Relaxed structures: Fd-3m ScNi2(100) on P42/mnm ZnF2(100)

2 cells of ScNi2(100) on 3 of ZnF2(100), with [011] along [010]; the film is strained by −2.8% and −3.1% in the plane and +3.2% along its normal. The learned potential PET-MAD placed the film on the substrate, for up to three pairs of terminations. DFT then relaxed up to 6 Å on each side of the interface, with the rest of the substrate held and the rest of the film rigid, and the same atoms of each slab alone.

The interface (48 F, 28 Ni, 14 Sc and 24 Zn atoms), relaxed in r2SCAN+rVV10:
114
Lattice="0 4.683 0 -9.3961 0 0 0 0 43.2" pbc="T T F"
F -6.267 1.725 6.506
F -3.135 1.725 6.506
F -0.003 1.725 6.506
Zn -7.832 2.306 7.479
Zn -4.7 2.306 7.479
Zn -1.568 2.306 7.479
F -6.265 3.37 8.355
F -3.133 3.37 8.355
F -0.001 3.37 8.355
F -7.829 0.973 8.969
F -4.697 0.973 8.969
F -1.565 0.973 8.969
Zn -9.395 0.006 9.854
Zn -6.263 0.006 9.854
Zn -3.131 0.006 9.854
F -7.829 3.748 10.757
F -4.696 3.748 10.757
F -1.564 3.748 10.757
F -6.264 1.41 11.292
F -3.132 1.41 11.292
F 0 1.41 11.292
Zn -7.83 2.341 12.199
Zn -4.698 2.341 12.199
Zn -1.566 2.341 12.199
F -6.264 3.265 13.122
F -3.132 3.265 13.122
F 0 3.265 13.122
F -7.83 0.924 13.617
F -4.698 0.924 13.617
F -1.566 0.924 13.617
Zn -6.264 0 14.54
Zn -3.132 0 14.54
Zn 0 0 14.54
F -7.83 3.76 15.464
F -4.698 3.76 15.464
F -1.566 3.76 15.464
F -6.264 1.418 15.958
F -3.132 1.418 15.958
F 0 1.418 15.958
Zn -7.83 2.341 16.882
Zn -4.698 2.341 16.882
Zn -1.566 2.341 16.882
F -6.264 3.265 17.805
F -3.132 3.265 17.805
F 0 3.265 17.805
F -7.83 0.924 18.3
F -4.698 0.924 18.3
F -1.566 0.924 18.3
Zn -6.264 0 19.223
Zn -3.132 0 19.223
Zn 0 0 19.223
F -7.813 3.784 20.183
F -4.684 3.813 20.244
F -1.574 3.855 20.199
F -9.372 1.535 20.492
F -3.1 1.533 20.525
F -6.229 1.472 20.578
Zn -1.504 2.344 21.464
Zn -7.825 2.348 21.586
Zn -4.691 2.26 21.553
F -0.035 3.186 22.549
F -7.906 0.685 22.639
F -3.092 2.903 22.722
F -6.225 2.957 22.714
F -4.244 0.638 22.842
F -1.447 0.735 22.79
Sc -2.756 1.336 24.173
Zn -0.144 4.49 24.209
Zn -7.008 4.647 24.176
Zn -4.651 4.232 24.553
F -8.454 2.256 24.819
F -1.588 2.768 24.829
F -4.573 2.206 24.888
Sc -6.706 2.333 25.741
Ni -8.203 4.667 26.329
Ni -1.145 0.122 26.423
Ni -3.418 0.068 26.524
Sc -0.384 2.372 26.54
Ni -5.821 4.672 26.458
Sc -4.173 2.37 27.139
Ni -6.983 1.214 28.134
Ni -7.005 3.518 28.149
Ni -2.225 1.212 28.233
Ni -2.208 3.592 28.244
Sc -9.263 0.039 28.821
Sc -4.691 0.031 28.966
Ni -8.132 2.366 29.923
Ni -5.781 2.371 29.867
Ni -3.435 2.385 29.923
Ni -1.061 2.385 29.933
Sc -2.237 0.044 30.747
Sc -7.004 0.031 30.773
Ni -9.31 1.208 31.66
Ni -4.612 1.208 31.66
Ni -9.31 3.549 31.66
Ni -4.612 3.549 31.66
Sc -6.96 2.378 32.55
Sc -2.262 2.378 32.55
Ni -8.143 0.038 33.4
Ni -5.779 0.037 33.401
Ni -3.445 0.038 33.4
Ni -1.081 0.037 33.401
Sc -9.308 2.379 34.328
Sc -4.61 2.379 34.328
Ni -6.961 1.203 35.102
Ni -2.263 1.203 35.102
Ni -6.959 3.552 35.102
Ni -2.261 3.552 35.102
Sc -9.307 0.036 36.204
Sc -4.609 0.036 36.204
Ni -5.755 2.378 36.743
Ni -1.057 2.378 36.743
Ni -8.15 2.378 36.75
Ni -3.452 2.378 36.75

The strained slab of Fd-3m ScNi2(100) alone (28 Ni and 14 Sc atoms), relaxed in r2SCAN+rVV10:
42
Lattice="0 4.683 0 -9.3961 0 0 0 0 25.6" pbc="T T F"
Sc -6.878 2.31 7.203
Sc -2.188 2.35 7.215
Ni -5.662 0.002 8.045
Ni -8.101 4.671 8.054
Ni -3.406 4.677 8.06
Ni -0.964 4.679 8.051
Sc -9.226 2.336 9.006
Sc -4.538 2.336 9.012
Ni -6.88 1.167 9.748
Ni -2.181 1.171 9.748
Ni -6.874 3.505 9.744
Ni -2.18 3.508 9.753
Sc -9.224 4.675 10.704
Sc -4.533 4.677 10.71
Ni -8.042 2.339 11.549
Ni -5.711 2.337 11.547
Ni -1.012 2.338 11.548
Ni -3.343 2.338 11.552
Sc -6.882 4.682 12.435
Sc -2.178 4.68 12.425
Ni -9.226 1.168 13.306
Ni -4.528 1.168 13.306
Ni -9.226 3.51 13.306
Ni -4.528 3.51 13.306
Sc -6.876 2.339 14.196
Sc -2.178 2.339 14.196
Ni -8.059 4.681 15.047
Ni -5.695 4.681 15.048
Ni -3.361 4.681 15.047
Ni -0.997 4.681 15.048
Sc -9.224 2.339 15.975
Sc -4.526 2.339 15.975
Ni -6.877 1.163 16.749
Ni -2.179 1.163 16.749
Ni -6.875 3.513 16.748
Ni -2.177 3.513 16.748
Sc -9.223 4.679 17.851
Sc -4.525 4.679 17.851
Ni -8.066 2.339 18.397
Ni -5.671 2.338 18.389
Ni -3.368 2.339 18.397
Ni -0.973 2.338 18.389

The interface (48 F, 28 Ni, 14 Sc and 24 Zn atoms), relaxed in r2SCAN+rVV10:
114
Lattice="0 4.683 0 -9.3961 0 0 0 0 44.8" pbc="T T F"
F -6.267 1.725 7.044
F -3.135 1.725 7.044
F -0.003 1.725 7.044
Zn -7.832 2.306 8.017
Zn -4.7 2.306 8.017
Zn -1.568 2.306 8.017
F -6.265 3.37 8.893
F -3.133 3.37 8.893
F -0.001 3.37 8.893
F -7.829 0.973 9.507
F -4.697 0.973 9.507
F -1.565 0.973 9.507
Zn -9.395 0.006 10.392
Zn -6.263 0.006 10.392
Zn -3.131 0.006 10.392
F -7.829 3.748 11.295
F -4.696 3.748 11.295
F -1.564 3.748 11.295
F -6.264 1.41 11.83
F -3.132 1.41 11.83
F 0 1.41 11.83
Zn -7.83 2.341 12.737
Zn -4.698 2.341 12.737
Zn -1.566 2.341 12.737
F -6.264 3.265 13.66
F -3.132 3.265 13.66
F 0 3.265 13.66
F -7.83 0.924 14.155
F -4.698 0.924 14.155
F -1.566 0.924 14.155
Zn -6.264 0 15.078
Zn -3.132 0 15.078
Zn 0 0 15.078
F -7.83 3.76 16.002
F -4.698 3.76 16.002
F -1.566 3.76 16.002
F -6.264 1.418 16.496
F -3.132 1.418 16.496
F 0 1.418 16.496
Zn -7.83 2.341 17.42
Zn -4.698 2.341 17.42
Zn -1.566 2.341 17.42
F -6.264 3.265 18.343
F -3.132 3.265 18.343
F 0 3.265 18.343
F -7.83 0.924 18.838
F -4.698 0.924 18.838
F -1.566 0.924 18.838
Zn -6.264 0 19.761
Zn -3.132 0 19.761
Zn 0 0 19.761
F -7.831 3.801 20.707
F -4.662 3.846 20.767
F -1.594 3.822 20.761
F -6.25 1.517 21.042
F -9.382 1.552 21.011
F -3.148 1.569 21.118
Zn -7.835 2.313 22.077
Zn -4.728 2.338 22.065
Zn -1.511 2.319 22.07
F -6.254 3.178 23.037
F -1.533 0.68 23.122
F -9.395 3.148 23.128
F -7.813 0.696 23.187
F -4.711 0.691 23.233
F -3.118 2.935 23.523
Zn -3.019 0.252 24.205
Zn -6.372 0.12 24.321
Zn -9.217 3.933 24.935
F -7.832 2.402 25.216
F -5.075 2.508 25.253
F -1.187 2.442 25.429
Sc -3.153 2.665 25.848
Ni -7.692 0.484 26.418
Ni -2.972 0.323 26.543
Ni -5.303 0.433 26.512
Ni -0.681 0.847 26.526
Sc -6.533 2.845 26.675
Ni -8.895 3.971 28.084
Ni -4.143 3.914 28.242
Ni -8.744 1.619 28.253
Ni -4.083 1.569 28.261
Sc -1.758 0.4 28.847
Sc -6.475 0.454 28.852
Ni -5.292 2.764 29.927
Ni -2.941 2.792 29.948
Ni -0.566 2.815 29.928
Ni -7.626 2.87 29.873
Sc -8.81 0.466 30.718
Sc -4.11 0.447 30.757
Ni -6.492 1.635 31.648
Ni -1.751 1.622 31.648
Ni -6.457 3.981 31.651
Ni -1.76 3.97 31.66
Sc -8.81 2.804 32.515
Sc -4.112 2.804 32.515
Ni -7.642 0.464 33.409
Ni -5.283 0.464 33.408
Ni -2.944 0.464 33.409
Ni -0.585 0.464 33.408
Sc -6.461 2.805 34.234
Sc -1.763 2.805 34.234
Ni -8.811 1.631 35.193
Ni -4.113 1.631 35.193
Ni -8.811 3.975 35.191
Ni -4.113 3.975 35.191
Sc -6.458 0.463 35.935
Sc -1.76 0.463 35.935
Ni -7.596 2.805 36.88
Ni -5.325 2.806 36.884
Ni -2.898 2.805 36.88
Ni -0.627 2.806 36.884
Sc -8.807 0.461 37.732
Sc -4.109 0.461 37.732

The strained slab of Fd-3m ScNi2(100) alone (28 Ni and 14 Sc atoms), relaxed in r2SCAN+rVV10:
42
Lattice="0 4.683 0 -9.3961 0 0 0 0 25.6" pbc="T T F"
Ni -7.592 0.48 7.182
Ni -5.274 0.481 7.177
Ni -2.894 0.48 7.182
Ni -0.576 0.481 7.177
Sc -6.436 2.822 7.704
Sc -1.738 2.822 7.704
Ni -8.786 1.646 8.823
Ni -4.088 1.646 8.823
Ni -8.786 3.997 8.823
Ni -4.088 3.997 8.823
Sc -6.436 0.48 9.61
Sc -1.738 0.48 9.61
Ni -7.62 2.822 10.536
Ni -5.253 2.822 10.536
Ni -2.922 2.822 10.536
Ni -0.554 2.822 10.536
Sc -8.785 0.48 11.424
Sc -4.087 0.48 11.424
Ni -6.437 1.653 12.291
Ni -1.739 1.653 12.291
Ni -6.437 3.991 12.291
Ni -1.739 3.991 12.291
Sc -8.785 2.821 13.167
Sc -4.087 2.821 13.167
Ni -7.617 0.481 14.061
Ni -5.258 0.481 14.06
Ni -2.919 0.481 14.061
Ni -0.56 0.481 14.06
Sc -6.435 2.823 14.886
Sc -1.737 2.823 14.886
Ni -8.785 1.648 15.845
Ni -4.087 1.648 15.845
Ni -8.786 3.992 15.843
Ni -4.088 3.992 15.843
Sc -6.433 0.48 16.587
Sc -1.735 0.48 16.587
Ni -7.571 2.823 17.532
Ni -5.3 2.823 17.536
Ni -2.873 2.823 17.532
Ni -0.602 2.823 17.536
Sc -8.782 0.478 18.384
Sc -4.084 0.478 18.384
